Relaxed structures from a DFT study of interstitial H near the interface of GeO2 on Ge(001)

They can include metastable forms and reference structures, such as a clean host or a free molecule. Learned potentials proposed many of the starting structures, and made any amorphous part.

A periodic cell (Ge124H7O63, net moment 1 μB), relaxed in r2SCAN:
194
Lattice="11.3532 0 0 0 11.3532 0 0.4811 -0.3806 28.5721" pbc="T T T"
O 4.993 4.851 0.091
H 4.315 9.326 0.07
O 5.78 0.57 0.555
O 8.571 8.255 0.75
O 3.152 2.845 0.782
H 11.108 5.448 0.995
Ge 7.192 1.38 1.314
Ge 2.028 7.459 1.32
Ge 9.753 9.49 1.31
Ge 1.978 1.677 1.46
Ge 4.264 4.044 1.497
Ge 10.161 4.382 1.545
Ge 3.85 9.201 1.506
Ge 7.444 7.149 1.641
Ge 8.584 11.198 2.649
Ge 0.169 8.41 2.666
Ge 3.032 11.203 2.73
Ge 0.161 2.762 2.75
Ge 5.886 2.797 2.826
Ge 2.929 5.635 2.754
Ge 5.722 8.369 2.856
Ge 8.711 5.618 3.022
Ge 10.05 1.275 4.085
Ge 4.47 1.27 4.178
Ge 1.526 4.205 4.202
Ge 1.498 9.895 4.153
Ge 7.169 9.87 4.18
Ge 7.232 4.181 4.309
Ge 4.382 6.918 4.274
Ge 10.189 7.058 4.276
Ge 2.987 2.726 5.543
Ge 8.675 2.694 5.593
Ge 2.931 8.424 5.572
Ge 8.644 8.461 5.581
Ge 11.43 11.259 5.591
Ge 5.782 5.544 5.711
Ge 0.169 5.588 5.693
Ge 5.828 11.259 5.671
Ge 1.53 1.332 6.976
Ge 10.062 4.139 7.034
Ge 7.234 7.022 7.019
Ge 4.364 9.821 7.021
Ge 7.259 1.318 7.065
Ge 4.362 4.104 7.07
Ge 1.581 7.014 7.076
Ge 10.035 9.852 7.052
Ge 2.928 -0.104 8.402
Ge 11.482 2.725 8.442
Ge 8.622 5.569 8.421
Ge 5.79 8.403 8.444
Ge 11.458 8.404 8.446
Ge 8.635 -0.104 8.497
Ge 5.801 2.704 8.466
Ge 2.965 5.555 8.478
Ge 4.343 1.29 9.849
Ge 1.537 9.824 9.847
Ge 10.074 1.315 9.894
Ge 1.528 4.137 9.885
Ge 7.206 4.166 9.855
Ge 4.397 6.972 9.889
Ge 10.032 6.973 9.859
Ge 7.194 9.818 9.889
Ge 5.712 -0.148 11.27
Ge 11.486 -0.139 11.285
Ge 2.945 2.701 11.293
Ge 8.635 2.768 11.262
Ge 5.783 5.53 11.314
Ge 11.439 5.551 11.273
Ge 2.957 8.408 11.271
Ge 8.606 8.374 11.291
Ge 7.125 1.353 12.574
Ge 1.569 1.241 12.723
Ge 4.33 4.132 12.744
Ge 10.047 4.153 12.738
Ge 1.513 6.986 12.655
Ge 7.188 6.956 12.728
Ge 10.062 9.793 12.687
Ge 4.333 9.801 12.771
Ge 8.545 -0.072 13.901
Ge 5.737 2.659 14.122
Ge 11.494 2.664 14.074
Ge 2.869 5.572 14.116
Ge 11.501 8.365 14.14
Ge 8.623 5.585 14.157
Ge 5.726 8.336 14.156
Ge 2.909 -0.181 14.254
Ge 9.992 1.223 15.363
Ge 7.255 9.821 15.353
Ge 1.508 4.089 15.529
Ge 7.164 4.117 15.476
Ge 4.408 1.191 15.645
Ge 4.186 7.014 15.631
Ge 10.1 6.965 15.596
Ge 1.493 9.731 15.745
Ge 8.818 2.852 16.736
Ge 9.099 8.939 16.666
Ge 10.855 10.778 16.74
Ge 5.54 5.382 16.777
Ge 3.216 2.955 16.904
Ge 11.22 5.238 16.923
Ge 5.937 11.087 16.91
O 9.85 4.17 17.289
Ge 2.822 8.298 17.332
O 4.492 4.084 17.395
H 6.788 0.59 17.849
O 6.209 6.223 18.229
O 10.96 0.29 18.32
O 8.357 2.172 18.331
H 0.405 5.57 18.3
O 8.31 8.757 18.282
Ge 4.562 9.718 18.398
O 2.482 2.558 18.489
H 6.917 5.659 18.587
O 1.982 7.321 18.661
O 3.887 -0.203 19.237
O 10.55 7.529 19.567
O 1.109 9.693 19.639
O 7.168 4.262 19.732
Ge 8.486 3.059 19.814
Ge 9.157 8.587 19.785
O 5.313 8.858 19.825
Ge 0.888 7.973 19.865
Ge 11.204 10.89 19.862
O 10.052 3.776 20.041
Ge 2.841 3.106 20.098
O 4.141 4.29 20.113
O 9.738 10.102 20.443
Ge 5.736 4.51 20.74
O 1.475 3.953 20.773
Ge 6.225 7.793 20.783
Ge 4.102 0.294 20.878
O 7.954 7.909 20.866
O 0.446 0.728 20.967
O 3.203 1.752 21.146
O 8.187 1.976 21.152
O 5.788 0.599 21.287
O 5.799 6.178 21.294
Ge 11.19 3.873 21.36
O 1.236 7.622 21.548
O 3.582 10.295 21.874
Ge 6.696 1.888 22.053
O 5.941 3.466 22.12
O 10.884 5.399 22.119
O 5.748 8.366 22.53
Ge 11.45 1.068 22.648
O 10.842 2.7 22.595
Ge 0.407 6.724 22.808
O 10.282 -0.074 23.212
Ge 4.449 9.561 23.174
O 10.417 7.553 23.614
O 1.507 0.999 23.677
O 7.067 1.546 23.707
O 3.515 2.971 23.742
O 7.722 6.324 23.732
Ge 6.136 7.043 23.83
O 1.689 6.274 23.925
O 4.648 6.115 23.977
O 3.299 8.613 24.043
O 5.153 10.813 24.124
H 4.036 3.627 24.221
O 8.033 10.38 24.529
Ge 6.683 0.126 24.632
Ge 2.196 2.285 24.649
Ge 9.263 6.697 24.64
Ge 3.171 6.945 24.577
Ge 9.647 -0.287 24.838
O 0.987 3.514 24.894
O 10.087 5.239 25.119
O 6.078 8.242 25.098
H 9.62 0.994 25.648
O 10.492 9.745 25.569
Ge 11.272 4.299 26.015
O 8.737 7.628 26.028
O 2.852 1.571 26.097
O 6.5 0.683 26.271
O 3.119 6.767 26.302
O 1.699 10.241 26.429
Ge 7.094 8.013 26.518
O 10.39 3.016 26.822
O 0.495 7.738 26.889
Ge 11.559 9.455 26.898
Ge 2.68 0.16 27.097
O 0.923 5.108 27.202
O 6.375 6.591 27.211
O 4.234 10.744 27.349
O 6.922 9.467 27.449
Ge 1.763 6.648 27.467
Ge 5.957 10.953 27.529
O 8.111 4.373 27.634
Ge 9.338 3.246 28.23
Ge 6.938 5.432 28.427
O 10.837 9.931 28.418
O 1.813 0.594 28.542
O 8.575 1.673 28.507

A periodic cell (Ge124H7O63, net moment 1 μB), relaxed in r2SCAN:
194
Lattice="11.3532 0 0 0 11.3532 0 0.4811 -0.3806 28.5721" pbc="T T T"
O 5.025 4.8 0.102
H 4.328 9.278 0.051
O 5.768 0.601 0.582
O 3.159 2.837 0.808
O 8.578 8.238 0.778
H 11.132 5.436 1
Ge 7.2 1.382 1.317
Ge 2.026 7.444 1.31
Ge 9.757 9.484 1.312
Ge 1.967 1.662 1.429
Ge 4.279 4.028 1.512
Ge 10.178 4.37 1.536
Ge 3.859 9.175 1.484
Ge 7.457 7.123 1.658
Ge 8.601 11.202 2.644
Ge 0.184 2.762 2.749
Ge 2.953 5.64 2.749
Ge 0.19 8.414 2.662
Ge 3.052 11.192 2.692
Ge 5.912 2.8 2.837
Ge 5.739 8.368 2.847
Ge 8.745 5.611 3.027
Ge 10.074 1.275 4.078
Ge 1.526 9.9 4.139
Ge 4.488 1.263 4.154
Ge 1.557 4.207 4.19
Ge 7.189 9.87 4.166
Ge 7.264 4.183 4.312
Ge 4.409 6.919 4.269
Ge 10.22 7.059 4.268
Ge 3.027 2.736 5.528
Ge 8.717 2.704 5.588
Ge 2.971 8.44 5.557
Ge 8.684 8.473 5.565
Ge 0.118 11.273 5.581
Ge 0.212 5.599 5.679
Ge 5.823 5.56 5.707
Ge 5.858 11.267 5.652
Ge 1.576 1.347 6.962
Ge 7.296 1.324 7.041
Ge 10.111 4.151 7.019
Ge 7.284 7.039 7.006
Ge 4.407 9.832 7.006
Ge 10.078 9.862 7.034
Ge 4.405 4.115 7.055
Ge 1.627 7.028 7.052
Ge 2.987 -0.078 8.386
Ge 5.859 2.725 8.445
Ge 0.19 2.752 8.429
Ge 8.687 5.596 8.403
Ge 0.167 8.428 8.426
Ge 5.851 8.432 8.429
Ge 8.687 -0.083 8.475
Ge 3.021 5.585 8.459
Ge 4.406 1.315 9.831
Ge 7.273 4.188 9.822
Ge 10.108 6.997 9.838
Ge 1.598 9.851 9.824
Ge 10.134 1.336 9.864
Ge 1.592 4.169 9.868
Ge 4.46 7 9.864
Ge 7.251 9.848 9.875
Ge 8.709 2.799 11.229
Ge 3.035 8.45 11.244
Ge 0.205 -0.1 11.259
Ge 5.779 -0.109 11.263
Ge 3.025 2.743 11.271
Ge 5.864 5.565 11.275
Ge 11.52 5.588 11.266
Ge 8.694 8.416 11.257
Ge 7.21 1.395 12.555
Ge 1.612 7.027 12.635
Ge 1.645 1.282 12.688
Ge 4.431 4.168 12.714
Ge 10.121 4.173 12.71
Ge 7.273 6.994 12.67
Ge 10.141 9.833 12.664
Ge 4.396 9.844 12.759
Ge 8.631 -0.022 13.884
Ge 5.84 2.711 14.114
Ge 11.581 2.7 14.05
Ge 3.002 5.623 14.088
Ge 8.699 5.626 14.105
Ge 0.253 8.426 14.104
Ge 5.829 8.372 14.099
Ge 2.966 -0.128 14.246
Ge 7.317 9.872 15.311
Ge 10.088 1.257 15.355
Ge 1.616 4.143 15.467
Ge 7.292 4.16 15.49
Ge 10.19 6.994 15.504
Ge 4.502 1.246 15.616
Ge 4.249 7.146 15.612
Ge 1.585 9.749 15.759
Ge 9.171 8.942 16.568
Ge 5.582 5.436 16.695
Ge 10.909 10.771 16.712
Ge 8.973 2.906 16.759
Ge 3.3 3.011 16.872
Ge 11.344 5.31 16.852
Ge 5.955 11.079 16.887
O 10.071 4.161 17.328
O 4.514 4.223 17.416
Ge 2.736 8.176 17.407
H 6.807 0.535 17.866
H 0.591 5.753 18.17
O 8.406 8.636 18.165
O 10.837 0.205 18.326
O 8.436 2.202 18.311
O 6.455 6.16 18.347
Ge 4.534 9.641 18.273
O 2.497 2.493 18.374
H 6.824 5.303 18.747
O 2.156 7.335 18.995
O 3.926 11.038 19.201
O 5.464 8.687 19.517
O 10.667 7.461 19.558
O 6.899 4.055 19.658
Ge 9.189 8.396 19.704
O 1.046 9.737 19.733
Ge 8.357 3.019 19.835
Ge 6.328 7.258 19.875
Ge 11.041 10.827 19.889
Ge 0.938 8.011 20.033
Ge 2.65 2.929 20.053
O 9.76 3.973 20.18
O 3.961 4.08 20.198
O 9.62 9.931 20.437
O 7.928 7.507 20.537
O 1.239 3.792 20.576
Ge 5.543 4.389 20.789
Ge 3.991 0.175 20.856
O 11.449 0.773 20.951
O 2.9 1.52 21.048
O 5.615 6.124 21.015
O 8.072 1.899 21.134
O 5.629 0.668 21.253
Ge 11.045 3.908 21.365
O 1.172 7.779 21.748
O 3.533 10.174 21.846
Ge 6.602 1.843 22.086
O 10.944 5.456 22.114
O 5.917 3.463 22.207
O 10.707 2.759 22.627
O 5.689 8.368 22.597
Ge 11.229 1.093 22.655
Ge 0.392 6.753 22.928
O 10.05 -0.017 23.25
Ge 4.419 9.471 23.168
O 3.389 2.857 23.59
O 1.3 0.96 23.663
O 7.027 1.454 23.711
O 10.375 7.547 23.708
O 7.67 6.375 23.791
Ge 6.097 7.162 23.837
H 3.923 3.534 24.024
O 4.649 6.137 24.021
O 1.668 6.25 24.025
O 3.224 8.625 24.117
O 5.034 10.821 24.093
Ge 6.571 0.051 24.643
Ge 2.104 2.217 24.58
Ge 3.173 6.95 24.619
O 7.934 10.309 24.634
Ge 9.199 6.691 24.7
Ge 9.528 -0.304 24.904
O 0.983 3.513 24.895
O 10.044 5.22 25.138
O 6.021 8.258 25.213
O 10.489 9.761 25.557
H 9.491 0.947 25.756
O 2.831 1.491 25.992
Ge 11.256 4.293 26.007
O 8.712 7.61 26.116
O 6.411 0.659 26.273
O 3.11 6.767 26.355
O 1.702 10.175 26.478
Ge 7.067 8.02 26.586
O 10.396 2.994 26.82
O 11.797 7.718 26.934
Ge 11.527 9.439 26.898
Ge 2.653 0.146 27.076
O 0.897 5.095 27.212
O 6.347 6.612 27.315
Ge 1.735 6.636 27.468
O 6.91 9.473 27.54
O 4.193 10.762 27.46
O 8.134 4.381 27.637
Ge 5.928 10.949 27.566
Ge 9.35 3.237 28.221
O 10.806 9.934 28.417
O 1.772 0.671 28.49
O 8.577 1.671 28.509
Ge 6.95 5.411 28.451

A periodic cell (Ge124H7O63, charge -1), relaxed in r2SCAN:
194
Lattice="11.3532 0 0 0 11.3532 0 0.4811 -0.3806 28.5721" pbc="T T T"
H 4.352 9.273 0.048
O 5.011 4.84 0.099
O 5.802 0.571 0.592
O 3.17 2.835 0.809
O 8.582 8.238 0.775
H 11.149 5.434 1.004
Ge 7.226 1.377 1.314
Ge 2.037 7.443 1.287
Ge 9.766 9.48 1.307
Ge 1.977 1.66 1.432
Ge 4.288 4.036 1.506
Ge 10.19 4.368 1.529
Ge 3.868 9.174 1.478
Ge 7.458 7.123 1.653
Ge 8.612 11.196 2.648
Ge 2.951 5.639 2.744
Ge 0.199 8.405 2.651
Ge 3.058 11.186 2.695
Ge 0.188 2.757 2.751
Ge 5.924 2.799 2.824
Ge 5.739 8.364 2.851
Ge 8.748 5.606 3.019
Ge 4.494 1.265 4.149
Ge 10.078 1.271 4.085
Ge 1.528 9.889 4.14
Ge 1.558 4.204 4.19
Ge 7.191 9.868 4.167
Ge 7.266 4.18 4.311
Ge 4.403 6.916 4.272
Ge 10.221 7.055 4.262
Ge 3.027 2.732 5.528
Ge 8.714 2.7 5.596
Ge 2.964 8.43 5.573
Ge 8.68 8.466 5.565
Ge 0.118 11.262 5.585
Ge 0.204 5.591 5.68
Ge 5.819 5.554 5.707
Ge 5.856 11.266 5.652
Ge 1.574 1.339 6.963
Ge 10.106 4.147 7.03
Ge 7.276 7.035 7.009
Ge 4.403 9.831 7.01
Ge 10.07 9.855 7.039
Ge 7.289 1.322 7.051
Ge 4.401 4.111 7.059
Ge 1.61 7.013 7.068
Ge 2.98 -0.084 8.393
Ge 0.187 2.738 8.434
Ge 8.673 5.591 8.412
Ge 0.143 8.415 8.44
Ge 5.842 8.43 8.435
Ge 8.677 -0.09 8.485
Ge 5.853 2.727 8.456
Ge 3.011 5.57 8.476
Ge 4.4 1.311 9.837
Ge 7.26 4.19 9.84
Ge 1.584 9.84 9.823
Ge 10.119 1.335 9.873
Ge 1.581 4.146 9.89
Ge 4.45 6.997 9.871
Ge 10.077 6.99 9.864
Ge 7.243 9.839 9.889
Ge 8.713 2.815 11.243
Ge 3.014 8.442 11.249
Ge 5.779 -0.102 11.271
Ge 11.54 -0.118 11.256
Ge 3.028 2.729 11.299
Ge 5.863 5.588 11.294
Ge 11.481 5.554 11.278
Ge 8.65 8.393 11.299
Ge 7.206 1.412 12.562
Ge 1.583 7.001 12.62
Ge 1.619 1.26 12.693
Ge 4.438 4.177 12.728
Ge 10.125 9.819 12.67
Ge 4.375 9.852 12.749
Ge 10.042 4.224 12.767
Ge 7.284 6.941 12.757
Ge 8.629 -0.011 13.884
Ge 11.548 2.711 14.007
Ge 5.807 2.688 14.128
Ge 2.967 5.611 14.082
Ge 5.801 8.39 14.093
Ge 11.555 8.357 14.101
Ge 2.956 -0.129 14.262
Ge 8.474 5.421 14.301
Ge 10.111 1.256 15.347
Ge 7.309 9.878 15.298
Ge 1.575 4.122 15.443
Ge 10.088 6.931 15.45
Ge 4.451 1.265 15.644
Ge 4.3 7.06 15.575
Ge 1.547 9.729 15.688
Ge 6.913 3.678 16.081
Ge 9.165 8.924 16.527
Ge 10.903 10.741 16.676
Ge 11.328 5.327 16.817
Ge 6.001 -0.219 16.877
Ge 9.039 2.84 16.853
Ge 3.244 3.073 16.913
Ge 5.54 5.481 16.93
H 6.125 2.701 17.049
O 10.106 4.145 17.334
Ge 2.958 8.397 17.272
O 4.155 4.49 17.508
H 6.899 0.6 17.804
H 0.622 5.715 18.128
O 8.41 8.782 18.148
O 6.262 6.461 18.242
O 10.886 0.148 18.3
O 8.653 2.087 18.435
O 2.472 2.479 18.406
Ge 4.708 9.723 18.388
O 2.118 7.448 18.605
O 3.977 -0.25 19.244
O 10.694 7.503 19.384
O 6.813 3.892 19.581
Ge 9.202 8.411 19.653
O 5.493 8.78 19.694
Ge 6.34 7.253 19.794
Ge 0.982 8.011 19.82
O 1.13 9.751 19.752
Ge 8.323 3.005 19.866
Ge 11.091 10.808 19.875
Ge 2.639 2.978 20.066
O 9.675 4.04 20.234
O 3.929 4.131 20.281
O 7.961 7.501 20.462
O 9.703 9.89 20.462
O 1.199 3.826 20.556
Ge 5.575 4.41 20.733
Ge 3.997 0.244 20.902
O 11.483 0.768 20.928
O 5.69 6.134 21
O 2.879 1.567 21.07
O 8.092 1.916 21.214
O 5.624 0.716 21.348
Ge 11.006 3.915 21.35
O 1.291 7.569 21.49
O 3.529 10.245 21.896
Ge 6.605 1.922 22.133
O 5.93 3.538 22.212
O 10.907 5.428 22.176
Ge 11.253 1.09 22.627
O 10.725 2.748 22.614
O 5.718 8.426 22.583
Ge 0.463 6.748 22.804
O 10.079 -0.029 23.222
Ge 4.451 9.513 23.174
O 3.42 2.832 23.593
O 10.491 7.591 23.638
O 1.301 0.962 23.674
O 7.744 6.441 23.716
O 7.007 1.534 23.771
Ge 6.151 7.191 23.778
O 1.737 6.271 23.914
H 3.927 3.55 23.99
O 4.707 6.159 23.983
O 3.256 8.644 24.107
O 5.051 10.833 24.156
Ge 2.115 2.223 24.574
Ge 9.279 6.748 24.617
Ge 3.221 6.96 24.566
O 7.953 10.36 24.632
Ge 6.587 0.101 24.662
Ge 9.555 -0.27 24.879
O 1.016 3.541 24.884
O 10.068 5.266 25.126
O 6.066 8.256 25.183
O 10.514 9.8 25.551
H 9.542 0.995 25.712
O 2.825 1.502 26
Ge 11.268 4.317 25.979
O 8.772 7.652 26.044
O 6.443 0.677 26.309
O 3.119 6.743 26.301
Ge 7.125 8.024 26.539
O 1.733 10.167 26.491
O 10.402 3.017 26.791
O 0.461 7.726 26.906
Ge 11.544 9.447 26.888
Ge 2.673 0.15 27.077
O 0.902 5.106 27.201
O 6.417 6.609 27.271
Ge 1.757 6.642 27.431
O 6.934 9.46 27.521
O 4.215 10.776 27.473
O 8.127 4.352 27.647
Ge 5.955 10.937 27.569
Ge 9.37 3.232 28.209
Ge 6.962 5.416 28.438
O 10.818 9.926 28.41
O 1.786 0.668 28.492
O 8.618 1.657 28.509

A periodic cell (Ge124H7O63, charge -1), relaxed in r2SCAN:
194
Lattice="11.3532 0 0 0 11.3532 0 0.4811 -0.3806 28.5721" pbc="T T T"
H 4.362 9.274 0.047
O 5.014 4.811 0.069
O 5.856 0.441 0.459
O 3.155 2.801 0.79
O 8.583 8.226 0.773
H 11.133 5.404 0.995
Ge 7.207 1.309 1.228
Ge 2.043 7.439 1.274
Ge 9.766 9.46 1.307
Ge 1.963 1.628 1.421
Ge 4.28 4.008 1.468
Ge 10.167 4.343 1.518
Ge 3.868 9.166 1.471
Ge 7.428 7.096 1.57
Ge 0.193 8.371 2.641
Ge 8.593 11.17 2.627
Ge 0.171 2.73 2.733
Ge 2.944 5.612 2.712
Ge 3.043 11.16 2.693
Ge 5.908 2.734 2.762
Ge 5.733 8.326 2.826
Ge 8.704 5.583 2.977
Ge 4.487 1.229 4.132
Ge 10.062 1.238 4.066
Ge 1.516 9.85 4.133
Ge 7.182 9.828 4.147
Ge 1.55 4.175 4.167
Ge 4.395 6.876 4.248
Ge 10.194 7.016 4.232
Ge 7.246 4.122 4.26
Ge 3.015 2.696 5.509
Ge 8.693 2.66 5.571
Ge 2.955 8.387 5.557
Ge 8.669 8.427 5.55
Ge 0.101 11.224 5.568
Ge 5.843 11.22 5.636
Ge 5.807 5.495 5.671
Ge 0.182 5.553 5.655
Ge 1.56 1.298 6.944
Ge 7.275 1.276 7.036
Ge 4.391 4.066 7.045
Ge 10.086 4.103 7.006
Ge 1.592 6.971 7.05
Ge 7.261 6.977 6.978
Ge 4.39 9.786 6.998
Ge 10.06 9.813 7.027
Ge 0.163 2.694 8.412
Ge 8.656 5.542 8.396
Ge 5.828 8.365 8.41
Ge 11.488 8.376 8.436
Ge 2.961 11.223 8.379
Ge 5.835 2.673 8.45
Ge 2.998 5.526 8.457
Ge 8.665 11.217 8.473
Ge 4.376 1.256 9.834
Ge 7.248 4.138 9.833
Ge 10.062 6.939 9.847
Ge 1.576 9.8 9.828
Ge 10.111 1.285 9.865
Ge 1.563 4.098 9.86
Ge 4.433 6.948 9.864
Ge 7.229 9.773 9.859
Ge 8.687 2.744 11.241
Ge 5.756 11.163 11.244
Ge 2.985 2.677 11.284
Ge 5.827 5.513 11.288
Ge 11.492 5.523 11.256
Ge 3.004 8.393 11.255
Ge 8.649 8.354 11.283
Ge 11.529 11.194 11.268
Ge 7.178 1.308 12.529
Ge 1.571 6.961 12.636
Ge 1.601 1.218 12.721
Ge 4.38 4.115 12.718
Ge 10.109 4.123 12.722
Ge 7.222 6.936 12.715
Ge 10.114 9.77 12.677
Ge 4.375 9.783 12.769
Ge 8.6 -0.087 13.885
Ge 5.792 2.618 14.058
Ge 11.552 2.652 14.099
Ge 2.946 5.574 14.107
Ge 8.684 5.561 14.122
Ge 11.573 8.347 14.122
Ge 5.771 8.319 14.166
Ge 2.964 -0.175 14.265
Ge 7.298 9.821 15.342
Ge 10.031 1.201 15.37
Ge 7.217 4.061 15.382
Ge 1.607 4.09 15.527
Ge 4.468 1.22 15.641
Ge 10.156 6.949 15.56
Ge 4.29 6.948 15.662
Ge 1.576 9.696 15.744
Ge 9.144 8.91 16.636
Ge 8.845 2.844 16.734
Ge 10.914 10.739 16.714
Ge 5.727 5.343 16.769
Ge 3.339 3.015 16.944
Ge 11.294 5.236 16.9
Ge 5.971 11.096 16.897
O 9.937 4.144 17.179
Ge 2.967 8.322 17.384
O 4.625 4.116 17.457
H 6.866 0.619 17.775
H 6.539 6.014 17.856
O 8.319 8.662 18.201
O 11.011 0.262 18.273
O 8.341 2.246 18.323
H 0.434 5.548 18.294
O 2.55 2.615 18.472
Ge 4.671 9.79 18.508
O 1.955 7.36 18.564
O 3.848 -0.141 19.206
O 10.545 7.532 19.493
O 7.014 4.334 19.623
O 5.393 6.471 19.703
O 1.111 9.681 19.652
Ge 8.313 3.183 19.81
Ge 0.873 7.959 19.829
Ge 9.104 8.54 19.759
Ge 11.185 10.864 19.834
O 5.633 9.199 19.852
Ge 2.793 3.175 20.125
O 9.897 3.884 20.052
O 3.959 4.436 20.244
O 9.698 10.088 20.34
O 1.309 3.935 20.648
Ge 5.64 4.869 20.656
Ge 6.152 7.701 20.693
O 7.92 7.908 20.835
Ge 4.016 0.338 20.877
O 0.388 0.727 20.922
O 3.041 1.755 21.119
O 8.05 2.067 21.126
O 5.677 0.684 21.295
Ge 11.071 3.881 21.335
O 1.219 7.541 21.494
O 6.304 6.123 21.878
O 3.501 10.334 21.861
Ge 6.525 2.055 21.996
O 5.762 3.591 21.96
O 10.843 5.373 22.188
O 5.579 8.326 22.391
Ge 11.427 1.062 22.607
O 10.793 2.683 22.574
Ge 0.398 6.704 22.815
Ge 4.433 9.518 23.086
O 10.298 -0.12 23.174
Ge 6.161 6.76 23.562
O 1.466 0.986 23.663
O 6.911 1.649 23.655
O 3.601 2.852 23.728
O 10.436 7.54 23.66
H 3.895 3.752 23.921
O 1.68 6.28 23.938
O 4.572 6.004 23.982
O 7.787 6.101 23.97
O 3.259 8.617 24.001
O 5.115 10.742 24.117
Ge 6.606 0.184 24.524
Ge 3.194 6.954 24.537
O 7.986 10.463 24.454
Ge 2.228 2.255 24.597
Ge 9.292 6.652 24.689
Ge 9.605 -0.257 24.781
O 6.113 8.055 24.827
O 1.082 3.536 24.884
O 10.195 5.261 25.236
H 9.617 1.045 25.557
O 10.413 9.788 25.597
Ge 11.378 4.285 26.034
O 2.827 1.513 26.061
O 8.748 7.631 26.057
O 6.433 0.679 26.203
O 3.106 6.87 26.29
Ge 7.031 7.917 26.297
O 1.671 10.17 26.442
O 10.498 2.986 26.839
Ge 11.497 9.437 26.885
O 11.774 7.714 26.96
Ge 2.643 0.117 27.062
O 6.339 6.528 27.116
O 1.029 5.081 27.24
O 6.766 9.355 27.259
Ge 1.774 6.674 27.428
O 4.187 10.742 27.427
Ge 5.929 10.892 27.413
O 8.133 4.317 27.599
Ge 9.376 3.208 28.184
Ge 6.94 5.405 28.319
O 10.819 9.927 28.43
O 1.773 0.589 28.507
O 8.628 1.627 28.466
